Relaxed surfaces of SiC (P63mc)

Miller indices refer to the conventional cell with roughly a = 3.1 Å, c = 15.1 Å. A slab's termination, or an adsorbate's site, needn't be the most stable one. Unless it was free, the lattice is the bulk crystal's, which may come from another functional.

A (10-10) slab (48 C and 48 Si atoms), relaxed in r2SCAN+rVV10:
96
Lattice="6.1513 0 0 0 15.093 0 0 0 23.4865" pbc="T T F"
C 0.01 8.238 6.854
C 3.072 8.241 6.862
C 2.293 3.249 6.996
C 0.792 3.252 6.996
Si 3.464 9.937 7.009
Si 5.769 9.935 6.993
Si 0.112 4.905 7.074
Si 2.973 4.904 7.079
Si 4.619 7.524 7.532
C 4.619 5.575 7.6
C 1.542 5.844 7.683
Si 1.54 7.683 7.662
C 1.548 13.223 7.832
C 4.619 13.231 7.841
Si 1.546 14.939 7.966
Si 4.619 14.95 7.974
C 0.012 0.652 8.574
C 3.078 0.652 8.58
Si 0.088 2.526 8.562
Si 2.998 2.527 8.563
C 0.031 10.722 8.61
C 3.062 10.721 8.636
Si 0.01 12.59 8.567
Si 3.082 12.589 8.576
C 4.62 3.121 9.378
C 4.623 8.125 9.441
Si 1.543 5.001 9.491
Si 4.62 5 9.457
C 1.542 8.189 9.501
Si 4.633 10.023 9.504
Si 1.535 10.058 9.498
C 1.542 3.111 9.594
C 0 5.637 10.349
C 3.088 5.638 10.34
Si 0.002 7.534 10.349
Si 3.086 7.528 10.339
C 0.009 13.175 10.409
C 3.083 13.172 10.421
Si 0.01 15.049 10.417
Si 3.081 15.047 10.424
Si 4.615 2.495 11.217
C 1.543 0.607 11.284
C 4.624 0.615 11.264
Si 1.551 2.491 11.312
C 1.528 10.676 11.275
C 4.639 10.662 11.272
Si 1.54 12.56 11.29
Si 4.627 12.557 11.281
C 3.101 3.129 12.146
C 6.141 3.115 12.15
Si 0.002 5.011 12.14
Si 3.088 5.013 12.132
C 3.085 8.153 12.137
Si 3.078 10.038 12.11
C 0.005 8.161 12.157
Si 0.013 10.041 12.204
C 1.546 5.626 13.001
C 4.62 5.629 13.012
Si 1.547 7.5 12.998
Si 4.619 7.502 13.005
C 1.54 13.184 13.081
C 4.629 13.184 13.072
Si 1.542 15.075 13.082
Si 4.626 15.08 13.072
C 3.087 10.658 13.827
C 3.087 0.643 13.92
Si 3.093 2.511 13.923
Si 6.147 2.477 13.918
Si 3.085 12.547 13.93
C 0.006 0.578 13.98
C 0.009 10.667 14.043
Si 0.008 12.546 13.964
C 1.566 3.175 14.785
C 4.597 3.176 14.811
Si 1.547 5.042 14.846
C 1.551 8.198 14.841
C 4.617 8.199 14.847
Si 4.619 5.043 14.854
Si 1.631 10.073 14.858
Si 4.54 10.073 14.859
Si 0.009 7.403 15.448
Si 3.082 7.393 15.456
C 0.009 5.685 15.581
C 3.081 5.676 15.589
C 3.087 13.39 15.738
Si 3.088 0.136 15.759
C 0.01 13.121 15.822
Si 0.01 15.07 15.889
Si 1.655 12.45 16.343
Si 4.517 12.452 16.347
Si 1.164 2.391 16.412
Si 5.011 2.389 16.428
C 2.336 10.796 16.426
C 3.836 10.798 16.426
C 1.557 0.694 16.56
C 4.618 0.692 16.567

A (11-20) slab (66 C and 66 Si atoms), relaxed in r2SCAN+rVV10 with the first 60 atoms held:
132
Lattice="5.3272 0 0 0 15.093 0 0 0 29.0983" pbc="T T F"
C 4.439 0.627 11.473
Si 4.439 2.513 11.473
C 0.888 3.139 11.473
Si 0.888 5.026 11.473
C 2.664 5.65 11.473
Si 2.664 7.542 11.473
C 0.888 8.173 11.473
Si 0.888 10.06 11.473
C 4.439 10.686 11.473
Si 4.439 12.572 11.473
C 2.664 13.197 11.473
Si 2.664 15.089 11.473
C 1.776 0.627 13.011
Si 1.776 2.513 13.011
C 3.551 3.139 13.011
Si 3.551 5.026 13.011
C 0 5.65 13.011
Si 0 7.542 13.011
C 3.551 8.173 13.011
Si 3.551 10.06 13.011
C 1.776 10.686 13.011
Si 1.776 12.572 13.011
C 0 13.197 13.011
Si 0 15.089 13.011
C 4.439 0.627 14.549
Si 4.439 2.513 14.549
C 0.888 3.139 14.549
Si 0.888 5.026 14.549
C 2.664 5.65 14.549
Si 2.664 7.542 14.549
C 0.888 8.173 14.549
Si 0.888 10.06 14.549
C 4.439 10.686 14.549
Si 4.439 12.572 14.549
C 2.664 13.197 14.549
Si 2.664 15.089 14.549
C 1.776 0.627 16.087
Si 1.776 2.513 16.087
C 3.551 3.139 16.087
Si 3.551 5.026 16.087
C 0 5.65 16.087
Si 0 7.542 16.087
C 3.551 8.173 16.087
Si 3.551 10.06 16.087
C 1.776 10.686 16.087
Si 1.776 12.572 16.087
C 0 13.197 16.087
Si 0 15.089 16.087
C 4.439 0.627 17.625
Si 4.439 2.513 17.625
C 0.888 3.139 17.625
Si 0.888 5.026 17.625
C 2.664 5.65 17.625
Si 2.664 7.542 17.625
C 0.888 8.173 17.625
Si 0.888 10.06 17.625
C 4.439 10.686 17.625
Si 4.439 12.572 17.625
C 2.664 13.197 17.625
Si 2.664 15.089 17.625
C 1.77 0.669 6.842
C 3.557 8.216 6.842
C 3.548 3.163 6.859
C 5.291 5.717 6.926
C 1.779 10.71 6.859
C 0.036 13.263 6.926
Si 1.964 2.405 7.091
Si 3.722 4.907 7.08
Si 5.136 7.454 7.103
Si 3.363 9.951 7.091
Si 1.605 12.453 7.08
Si 0.191 15 7.103
Si 2.658 0.004 8.329
Si 4.449 2.518 8.339
Si 2.669 7.551 8.329
Si 0.878 10.064 8.339
C 4.421 0.643 8.388
C 0.879 3.166 8.377
Si 0.898 5.042 8.364
C 2.653 5.669 8.379
C 0.906 8.189 8.388
C 4.448 10.712 8.377
Si 4.43 12.589 8.364
C 2.674 13.216 8.379
C 1.784 0.619 9.929
Si 1.788 2.507 9.945
C 3.566 3.133 9.93
Si 3.564 5.02 9.947
C 0.013 5.648 9.942
Si 5.324 7.54 9.947
C 3.543 8.166 9.929
Si 3.539 10.053 9.945
C 1.761 10.679 9.93
Si 1.763 12.567 9.947
C 5.315 13.195 9.942
Si 0.003 15.086 9.947
C 1.784 0.619 19.169
Si 1.788 2.507 19.153
C 3.566 3.133 19.168
Si 3.564 5.02 19.151
C 0.013 5.648 19.156
Si 5.324 7.54 19.151
C 3.543 8.166 19.169
Si 3.539 10.053 19.153
C 1.761 10.679 19.168
Si 1.763 12.567 19.151
C 5.315 13.195 19.156
Si 0.003 15.086 19.151
C 4.421 0.643 20.71
C 0.879 3.166 20.721
Si 0.898 5.042 20.734
C 2.653 5.669 20.719
C 0.906 8.189 20.71
C 4.448 10.712 20.721
Si 4.43 12.589 20.734
C 2.674 13.216 20.719
Si 2.658 0.004 20.769
Si 4.449 2.518 20.759
Si 2.669 7.551 20.769
Si 0.878 10.064 20.759
Si 1.964 2.405 22.008
Si 3.722 4.907 22.018
Si 5.136 7.454 21.995
Si 3.363 9.951 22.008
Si 1.605 12.453 22.018
Si 0.191 15 21.995
C 3.548 3.163 22.24
C 5.291 5.717 22.172
C 1.779 10.71 22.24
C 0.036 13.263 22.172
C 1.77 0.669 22.256
C 3.557 8.216 22.256

A (10-16) slab (72 C and 72 Si atoms), relaxed in r2SCAN+rVV10 with the first 56 atoms held:
144
Lattice="6.1513 0 0 0 21.982 0 0 0 24.693" pbc="T T F"
C 0 0.864 10.365
C 3.076 0.864 10.365
C 0 8.194 10.367
C 3.076 8.194 10.367
Si 1.538 7.115 10.518
Si 4.613 7.115 10.518
Si 0 18.106 10.518
Si 3.076 18.106 10.518
C 0 3.879 10.971
C 3.076 3.879 10.971
C 1.538 14.87 10.971
C 4.613 14.87 10.971
Si 0 13.796 11.127
Si 3.076 13.796 11.127
Si 0 21.125 11.129
Si 3.076 21.125 11.129
C 1.538 10.564 11.584
C 4.613 10.564 11.584
C 1.538 17.894 11.586
C 4.613 17.894 11.586
Si 0 2.16 11.736
Si 3.076 2.16 11.736
Si 0 9.489 11.738
Si 3.076 9.489 11.738
C 1.538 6.257 12.196
C 4.613 6.257 12.196
C 1.538 20.91 12.193
C 4.613 20.91 12.193
Si 0 5.179 12.347
Si 3.076 5.179 12.347
Si 1.538 16.17 12.347
Si 4.613 16.17 12.347
C 1.538 1.943 12.8
C 4.613 1.943 12.8
C 0 12.934 12.8
C 3.076 12.934 12.8
Si 1.538 11.86 12.955
Si 4.613 11.86 12.955
Si 1.538 19.189 12.957
Si 4.613 19.189 12.957
C 0 8.628 13.413
C 3.076 8.628 13.413
C 0 15.957 13.415
C 3.076 15.957 13.415
Si 1.538 0.223 13.565
Si 4.613 0.223 13.565
Si 1.538 7.552 13.567
Si 4.613 7.552 13.567
C 0 4.321 14.025
C 3.076 4.321 14.025
C 0 18.973 14.022
C 3.076 18.973 14.022
Si 1.538 3.242 14.175
Si 4.613 3.242 14.175
Si 0 14.233 14.175
Si 3.076 14.233 14.175
Si 3.078 0.638 7.024
Si 6.149 0.638 7.024
C 1.538 18.739 7.379
C 4.613 18.734 7.377
Si 3.087 3.172 7.573
Si 6.14 3.172 7.573
C 3.928 7.588 7.574
C 5.299 7.588 7.574
Si 0.001 17.961 7.737
Si 3.075 17.961 7.737
C 1.538 21.922 7.839
C 4.613 21.908 7.836
C 1.538 14.397 7.942
C 4.613 14.394 7.954
Si 3.174 5.87 8.081
Si 6.053 5.87 8.081
Si 0.002 13.582 8.295
Si 3.074 13.582 8.295
C 4.613 2.823 8.619
C 1.538 2.861 8.606
Si 3.17 9.081 8.602
Si 6.057 9.081 8.602
C 1.538 9.936 8.558
C 4.614 10.16 8.612
Si 1.538 20.12 8.58
Si 4.614 20.114 8.578
C 1.538 5.841 9.057
C 0.001 16.775 9.141
C 3.075 16.775 9.141
Si 1.538 15.709 9.241
Si 4.613 15.711 9.241
Si 1.538 1.146 9.332
Si 4.613 1.119 9.33
C 4.614 5.675 9.256
C 0.016 12.45 9.74
C 3.06 12.45 9.74
C 0 19.89 9.7
C 3.076 19.89 9.7
Si 1.538 11.335 9.827
Si 1.538 4.142 9.933
Si 4.613 11.415 9.875
Si 4.613 4.051 9.993
C 0 0.001 14.634
C 3.076 0.001 14.634
C 1.538 11.048 14.736
C 4.613 11.049 14.739
Si 0 17.202 14.831
Si 3.076 17.202 14.831
Si 0 9.952 14.878
Si 3.076 9.952 14.878
C 1.538 14.043 15.12
C 4.613 14.043 15.12
C 1.538 6.653 15.269
C 4.613 6.654 15.272
Si 0 20.24 15.406
Si 3.076 20.24 15.406
Si -0.001 5.61 15.454
Si 3.076 5.61 15.454
C 1.538 2.347 15.881
C 4.613 2.348 15.881
C 1.538 16.939 15.954
C 4.613 16.938 15.955
Si 0 1.297 16.053
Si 3.076 1.297 16.053
Si 1.538 12.421 16.077
Si 4.614 12.421 16.078
Si 1.538 8.145 16.358
Si 4.614 8.145 16.36
C 0 9.008 16.472
C 3.075 9.008 16.472
C 1.538 19.979 16.489
C 4.614 19.978 16.489
Si 1.538 15.134 16.629
Si 4.613 15.134 16.63
Si 1.538 3.842 16.964
Si 4.614 3.842 16.964
C 0 12.961 17.034
C 3.076 12.96 17.034
C 0 4.707 17.073
C 3.075 4.707 17.073
C 0 14.299 17.32
C 3.075 14.299 17.32
Si 1.537 18.255 17.331
Si 4.614 18.254 17.331
Si 1.538 21.499 17.535
Si 4.614 21.499 17.536
C 0 0.383 17.665
C 3.076 0.383 17.665

A (10-14) slab (60 C and 60 Si atoms), relaxed in r2SCAN+rVV10 with the first 40 atoms held:
120
Lattice="6.1513 0 0 0 18.4747 0 0 0 24.6028" pbc="T T F"
C 1.538 5.146 10.489
C 4.613 5.146 10.489
Si 0 4.122 10.854
Si 3.076 4.122 10.854
C 0 7.709 11.212
C 3.076 7.709 11.212
C 0 10.794 11.216
C 3.076 10.794 11.216
C 0 13.871 11.215
C 3.076 13.871 11.215
C 0 16.946 11.212
C 3.076 16.946 11.212
Si 1.538 6.687 11.577
Si 4.613 6.687 11.577
C 1.538 1.045 11.942
C 4.613 1.045 11.942
Si 0 0.017 12.303
Si 3.076 0.017 12.303
Si 0 9.255 12.303
Si 3.076 9.255 12.303
Si 0 12.335 12.304
Si 3.076 12.335 12.304
Si 0 15.412 12.303
Si 3.076 15.412 12.303
C 0 3.609 12.665
C 3.076 3.609 12.665
Si 1.538 2.586 13.03
Si 4.613 2.586 13.03
C 1.538 6.173 13.388
C 4.613 6.173 13.388
C 1.538 9.258 13.392
C 4.613 9.258 13.392
C 1.538 12.335 13.391
C 4.613 12.335 13.391
C 1.538 15.41 13.388
C 4.613 15.41 13.388
Si 0 5.151 13.753
Si 3.076 5.151 13.753
C 0 17.983 14.118
C 3.076 17.983 14.118
C 3.084 10.797 6.94
C 6.143 10.797 6.94
C 3.924 14.036 7.113
C 5.303 14.036 7.113
Si 1.538 10.128 7.447
Si 4.613 10.068 7.422
C 1.538 4.044 7.633
C 4.613 4.049 7.634
Si 3.164 12.387 7.841
Si 6.063 12.387 7.841
Si 3.17 15.555 8.008
Si 6.057 15.555 8.008
Si 3.097 18.053 7.99
Si 6.13 18.053 7.99
Si 3.076 3.352 8.101
Si 6.151 3.352 8.101
C 0.001 6.637 8.394
C 3.075 6.637 8.394
Si 1.538 5.685 8.513
Si 4.613 5.686 8.519
C 1.538 12.413 8.906
C 1.538 9.21 9.042
C 4.613 9.197 9.045
C 1.538 15.377 8.968
C 1.538 18.442 8.977
C 4.613 18.456 9.024
C 4.613 12.312 9.085
C 4.613 15.474 9.203
Si 0.001 8.168 9.36
Si 3.075 8.168 9.36
C 0.002 2.515 9.769
C 3.074 2.515 9.769
Si 1.538 1.521 10.09
Si 4.613 1.533 10.096
Si 1.538 10.808 10.093
Si 4.613 10.771 10.137
Si 1.538 13.864 10.088
Si 4.613 13.859 10.143
Si 1.538 16.91 10.107
Si 4.613 16.972 10.198
Si 1.538 10.789 14.389
Si 4.613 10.789 14.39
Si 1.538 7.749 14.535
Si 4.613 7.748 14.535
Si 1.538 13.831 14.509
Si 4.613 13.831 14.51
Si 1.538 16.949 14.466
Si 4.613 16.949 14.467
C 1.538 2.063 14.862
C 4.613 2.063 14.862
Si 0 1.045 15.264
Si 3.076 1.045 15.264
C 0 10.796 15.373
C 3.076 10.796 15.373
Si 1.538 3.693 15.682
Si 4.613 3.693 15.683
C 0 4.66 15.658
C 3.076 4.66 15.658
C 0 7.775 15.675
C 3.076 7.775 15.675
C 0 13.795 15.659
C 3.076 13.795 15.659
C 1.538 16.397 16.377
C 4.613 16.397 16.378
Si 0 15.393 16.63
Si 3.075 15.393 16.63
Si 0 9.427 16.66
Si 3.076 9.427 16.66
Si 0 12.144 16.666
Si 3.076 12.144 16.666
Si 3.077 6.26 16.854
Si 6.15 6.26 16.854
C 0 0.508 17.028
C 3.076 0.508 17.028
Si 1.538 18.118 17.078
Si 4.613 18.118 17.079
C 1.538 10.107 17.474
C 4.613 10.107 17.474
C 1.538 11.494 17.484
C 4.613 11.494 17.484

A (10-16) slab (72 C and 72 Si atoms), relaxed in r2SCAN+rVV10 with the first 56 atoms held:
144
Lattice="6.1513 0 0 0 21.982 0 0 0 24.693" pbc="T T F"
C 0 5.188 10.518
C 3.076 5.188 10.518
C 1.538 16.179 10.518
C 4.613 16.179 10.518
Si 1.538 4.114 10.673
Si 4.613 4.114 10.673
Si 1.538 11.443 10.675
Si 4.613 11.443 10.675
C 0 0.882 11.131
C 3.076 0.882 11.131
C 0 8.211 11.133
C 3.076 8.211 11.133
Si 1.538 14.459 11.283
Si 4.613 14.459 11.283
Si 1.538 21.788 11.285
Si 4.613 21.788 11.285
C 0 11.227 11.74
C 3.076 11.227 11.74
C 0 18.557 11.742
C 3.076 18.557 11.742
Si 0 6.487 11.893
Si 3.076 6.487 11.893
Si 1.538 17.478 11.893
Si 4.613 17.478 11.893
C 1.538 3.251 12.347
C 4.613 3.251 12.347
C 0 14.242 12.347
C 3.076 14.242 12.347
Si 0 2.177 12.502
Si 3.076 2.177 12.502
Si 0 9.506 12.504
Si 3.076 9.506 12.504
C 1.538 6.275 12.962
C 4.613 6.275 12.962
C 1.538 20.927 12.959
C 4.613 20.927 12.959
Si 0 12.523 13.112
Si 3.076 12.523 13.112
Si 0 19.852 13.114
Si 3.076 19.852 13.114
C 1.538 9.291 13.569
C 4.613 9.291 13.569
C 1.538 16.62 13.571
C 4.613 16.62 13.571
Si 1.538 4.55 13.722
Si 4.613 4.55 13.722
Si 0 15.541 13.722
Si 3.076 15.541 13.722
C 0 1.315 14.175
C 3.076 1.315 14.175
C 1.538 12.306 14.175
C 4.613 12.306 14.175
Si 1.538 0.241 14.331
Si 4.613 0.241 14.331
Si 1.538 7.57 14.333
Si 4.613 7.57 14.333
C 0.006 9.014 6.917
C 3.07 9.014 6.917
Si 1.538 16.013 7.241
Si 1.538 8.22 7.255
Si 4.613 8.268 7.292
Si 4.613 15.987 7.264
C 3.077 4.697 7.497
C 6.15 4.697 7.497
C 0.847 12.09 7.703
C 2.229 12.09 7.703
Si 1.538 18.543 7.669
Si 4.614 18.525 7.661
Si 1.538 3.885 7.838
Si 4.614 3.881 7.837
C 0.008 15.226 8
C 3.067 15.226 8
C 0.001 0.289 8.102
C 3.075 0.288 8.105
Si 0.087 10.378 8.134
Si 2.988 10.378 8.134
Si 1.537 21.359 8.277
Si 4.614 21.366 8.28
C 1.538 7.07 8.692
C 4.613 7.082 8.694
C 0 18.161 8.747
C 3.076 18.161 8.746
Si 3.077 6.017 8.785
Si 6.15 6.017 8.785
Si 0.081 13.465 8.776
Si 2.994 13.465 8.776
C 4.614 10.241 9.197
C 1.538 2.734 9.276
C 4.614 2.733 9.276
Si 0 1.648 9.36
Si 3.075 1.649 9.36
C 1.538 10.095 9.352
Si 0 16.475 9.494
Si 3.075 16.475 9.494
C 4.614 13.185 9.794
Si 4.613 8.446 10.042
C 1.538 13.237 9.968
C 1.538 20.46 9.96
C 4.614 20.46 9.958
Si 1.538 8.395 10.084
Si 0 19.439 10.102
Si 3.076 19.439 10.103
C 0 18.948 14.781
C 3.076 18.969 14.791
C 0 4.377 14.859
C 3.075 4.353 14.866
Si 1.538 10.522 14.988
Si 4.614 10.522 14.988
Si 1.543 17.888 14.988
Si 4.609 17.888 14.987
C 0 7.369 15.27
C 3.076 7.363 15.27
C 0 14.663 15.435
C 3.075 14.663 15.435
Si 3.075 2.612 15.631
Si 0 2.667 15.647
Si 1.538 13.6 15.603
Si 4.613 13.6 15.602
Si 0 20.308 15.966
Si 3.076 20.332 15.998
C 0 10.218 16.143
C 3.076 10.216 16.142
C 1.534 21.276 16.14
C 4.618 21.276 16.14
Si 0 5.732 16.205
Si 3.076 5.721 16.204
Si 0 16.167 16.508
Si 3.076 16.165 16.511
C 1.544 2.318 16.553
C 4.607 2.319 16.553
C 1.538 17.045 16.629
C 4.613 17.044 16.628
Si 0 8.409 16.806
Si 3.076 8.406 16.805
Si 0 11.792 17.119
Si 3.076 11.791 17.119
C 1.539 6.251 17.153
C 4.613 6.251 17.153
C 1.538 12.664 17.2
C 4.613 12.664 17.2
Si 1.195 0.773 17.328
Si 4.955 0.773 17.328
C 1.538 7.593 17.476
C 4.613 7.593 17.476

A (10-14) slab (60 C and 60 Si atoms), relaxed in r2SCAN+rVV10 with the first 48 atoms held:
120
Lattice="6.1513 0 0 0 18.4747 0 0 0 24.239" pbc="T T F"
Si 0 8.223 10.124
Si 3.076 8.223 10.124
C 0 2.581 10.488
C 3.076 2.581 10.488
Si 1.538 1.553 10.85
Si 4.613 1.553 10.85
Si 1.538 10.791 10.85
Si 4.613 10.791 10.85
Si 1.538 16.948 10.849
Si 4.613 16.948 10.849
Si 1.538 13.871 10.851
Si 4.613 13.871 10.851
C 1.538 5.146 11.212
C 4.613 5.146 11.212
Si 0 4.122 11.576
Si 3.076 4.122 11.576
C 0 7.709 11.935
C 3.076 7.709 11.935
C 0 10.794 11.939
C 3.076 10.794 11.939
C 0 13.871 11.937
C 3.076 13.871 11.937
C 0 16.946 11.935
C 3.076 16.946 11.935
Si 1.538 6.687 12.3
Si 4.613 6.687 12.3
C 1.538 1.045 12.665
C 4.613 1.045 12.665
Si 0 0.017 13.026
Si 3.076 0.017 13.026
Si 0 9.255 13.026
Si 3.076 9.255 13.026
Si 0 12.335 13.027
Si 3.076 12.335 13.027
Si 0 15.412 13.025
Si 3.076 15.412 13.025
C 0 3.609 13.388
C 3.076 3.609 13.388
Si 1.538 2.586 13.752
Si 4.613 2.586 13.752
C 1.538 6.173 14.111
C 4.613 6.173 14.111
C 1.538 9.258 14.115
C 4.613 9.258 14.115
C 1.538 12.335 14.113
C 4.613 12.335 14.113
C 1.538 15.41 14.111
C 4.613 15.41 14.111
C 1.538 8.148 6.927
C 4.613 8.161 6.878
Si 3.084 7.451 7.397
Si 6.143 7.451 7.397
Si 4.613 9.789 7.739
C 0.016 10.723 7.742
C 3.059 10.723 7.742
C 0.859 13.869 7.806
C 2.217 13.869 7.806
C 3.922 16.96 7.814
C 5.305 16.96 7.814
C 0.848 1.57 7.879
C 2.228 1.57 7.879
Si 1.538 9.74 7.874
C 4.613 3.989 8.368
C 1.538 4.234 8.406
Si 0.005 0.022 8.634
Si 3.07 0.022 8.634
Si 0.093 3.177 8.579
Si 2.982 3.177 8.579
Si 3.078 15.409 8.606
Si 6.149 15.409 8.606
Si 0.069 12.273 8.659
Si 3.006 12.273 8.659
C 3.1 6.651 9.053
C 6.127 6.651 9.053
Si 4.613 5.576 9.338
Si 1.538 5.695 9.381
C 4.613 12.391 9.696
C 4.613 0.094 9.771
C 1.538 9.225 9.781
C 4.613 9.261 9.766
C 1.538 12.304 9.846
C 4.613 15.321 9.756
C 1.538 15.494 9.757
C 1.538 18.372 9.773
Si 3.076 5.173 14.442
Si 6.151 5.173 14.442
C 0.001 17.972 14.841
C 3.075 17.972 14.841
Si 1.538 7.724 15.204
Si 4.613 7.738 15.213
Si 1.538 10.804 15.199
Si 4.613 10.788 15.205
Si 1.538 13.851 15.216
Si 4.613 13.858 15.206
Si 1.538 16.95 15.231
Si 4.613 16.95 15.232
C 1.538 2.04 15.675
C 4.613 2.033 15.675
Si 0.001 1.022 15.859
Si 3.074 1.022 15.859
C 3.078 4.664 16.34
C 6.149 4.664 16.34
C 0.001 7.714 16.28
C 3.075 7.714 16.28
C 0.001 10.8 16.28
C 3.075 10.8 16.28
C 3.078 13.856 16.327
C 6.149 13.856 16.327
Si 1.538 3.731 16.411
Si 4.613 3.728 16.374
C 1.538 16.441 17.013
C 4.613 16.447 17.017
Si 3.077 15.551 17.05
Si 6.15 15.551 17.05
Si 0.183 9.261 17.377
Si 2.893 9.261 17.377
Si 3.136 6.27 17.523
Si 6.091 6.27 17.523
Si 3.179 12.294 17.45
Si 6.048 12.294 17.45

A (10-16) slab (72 C and 72 Si atoms), relaxed in r2SCAN+rVV10 with the first 56 atoms held:
144
Lattice="6.1513 0 0 0 21.982 0 0 0 24.2377" pbc="T T F"
Si 1.538 0.223 10.06
Si 4.613 0.223 10.06
Si 1.538 7.552 10.062
Si 4.613 7.552 10.062
C 0 4.321 10.52
C 3.076 4.321 10.52
C 0 18.973 10.518
C 3.076 18.973 10.518
Si 1.538 3.242 10.671
Si 4.613 3.242 10.671
Si 0 14.233 10.671
Si 3.076 14.233 10.671
C 0 0.006 11.124
C 3.076 0.006 11.124
C 1.538 10.997 11.124
C 4.613 10.997 11.124
Si 0 9.923 11.28
Si 3.076 9.923 11.28
Si 0 17.252 11.282
Si 3.076 17.252 11.282
C 1.538 6.691 11.737
C 4.613 6.691 11.737
C 1.538 14.021 11.739
C 4.613 14.021 11.739
Si 0 5.616 11.891
Si 3.076 5.616 11.891
Si 0 20.269 11.889
Si 3.076 20.269 11.889
C 1.538 2.384 12.349
C 4.613 2.384 12.349
C 1.538 17.037 12.347
C 4.613 17.037 12.347
Si 0 1.306 12.5
Si 3.076 1.306 12.5
Si 1.538 12.297 12.5
Si 4.613 12.297 12.5
C 0 9.061 12.953
C 3.076 9.061 12.953
C 1.538 20.052 12.953
C 4.613 20.052 12.953
Si 1.538 7.987 13.108
Si 4.613 7.987 13.108
Si 1.538 15.316 13.11
Si 4.613 15.316 13.11
C 0 4.755 13.566
C 3.076 4.755 13.566
C 0 12.084 13.568
C 3.076 12.084 13.568
Si 1.538 3.679 13.72
Si 4.613 3.679 13.72
Si 1.538 18.332 13.718
Si 4.613 18.332 13.718
C 0 0.448 14.178
C 3.076 0.448 14.178
C 0 15.1 14.175
C 3.076 15.1 14.175
C 3.082 8.151 6.865
C 6.145 8.151 6.865
C 0.845 0.662 7.079
C 2.231 0.663 7.079
Si 1.538 7.414 7.236
Si 4.613 7.363 7.193
Si 0.015 18.572 7.157
Si 3.061 18.574 7.161
C 1.538 14.825 7.537
C 4.613 14.833 7.542
Si 0.087 20.98 7.654
Si 2.989 20.981 7.653
C 0.847 3.809 7.752
C 2.229 3.81 7.752
Si 3.077 14.05 7.896
Si 6.15 14.051 7.897
C 1.538 17.946 8.031
C 4.613 17.972 8.006
Si 3.08 9.546 8.09
Si 6.146 9.55 8.082
Si 0.155 2.09 8.179
Si 2.921 2.091 8.179
C 1.538 10.5 8.171
C 4.613 10.509 8.168
C 4.614 6.101 8.559
C 4.614 20.977 8.636
C 1.537 6.307 8.707
Si 0.076 5.188 8.808
Si 2.999 5.188 8.809
Si 1.538 16.189 8.752
Si 4.613 16.203 8.753
C 1.538 20.817 8.827
C 4.614 1.958 9.13
C 0 12.885 9.307
C 3.076 12.885 9.308
C 1.538 1.884 9.426
Si 1.538 11.814 9.419
Si 4.613 11.814 9.422
Si 4.614 19.229 9.442
Si 1.538 19.148 9.509
C 3.08 8.619 9.908
C 6.147 8.621 9.909
C 0 15.997 9.871
C 3.076 15.997 9.872
Si 1.539 21.365 14.317
Si 4.613 21.364 14.316
Si 0 10.268 14.404
Si 3.076 10.268 14.418
C 1.538 7.067 14.628
C 4.613 7.066 14.626
Si 0 6.11 14.802
Si 3.075 6.11 14.801
C 0 18.105 14.786
C 3.075 18.124 14.767
Si 0 13.365 14.946
Si 3.075 13.354 14.937
C 1.538 3.003 15.513
C 4.613 2.999 15.508
C 1.536 9.946 15.546
C 4.616 9.946 15.546
Si 0 16.353 15.607
Si 3.075 16.427 15.614
Si 0.001 1.877 15.681
Si 3.074 1.879 15.687
Si 0 19.512 15.921
C 1.507 13.055 16.031
C 4.645 13.055 16.03
C 1.546 20.434 16.11
C 4.605 20.433 16.111
Si 1.537 8.042 16.218
Si 4.614 8.042 16.217
Si 3.075 19.332 16.195
C 1.529 16.125 16.553
C 4.623 16.125 16.553
Si 1.538 4.589 16.681
Si 4.613 4.587 16.68
C 0 5.694 16.692
C 3.076 5.695 16.691
C -0.001 7.196 16.886
C 3.076 7.196 16.885
Si 1.415 11.328 16.871
Si 4.736 11.328 16.872
Si 1.536 0.014 17.116
Si 4.615 0.014 17.115
Si 1.919 14.505 17.135
Si 4.232 14.506 17.135
C 0 0.864 17.215
C 3.076 0.86 17.217
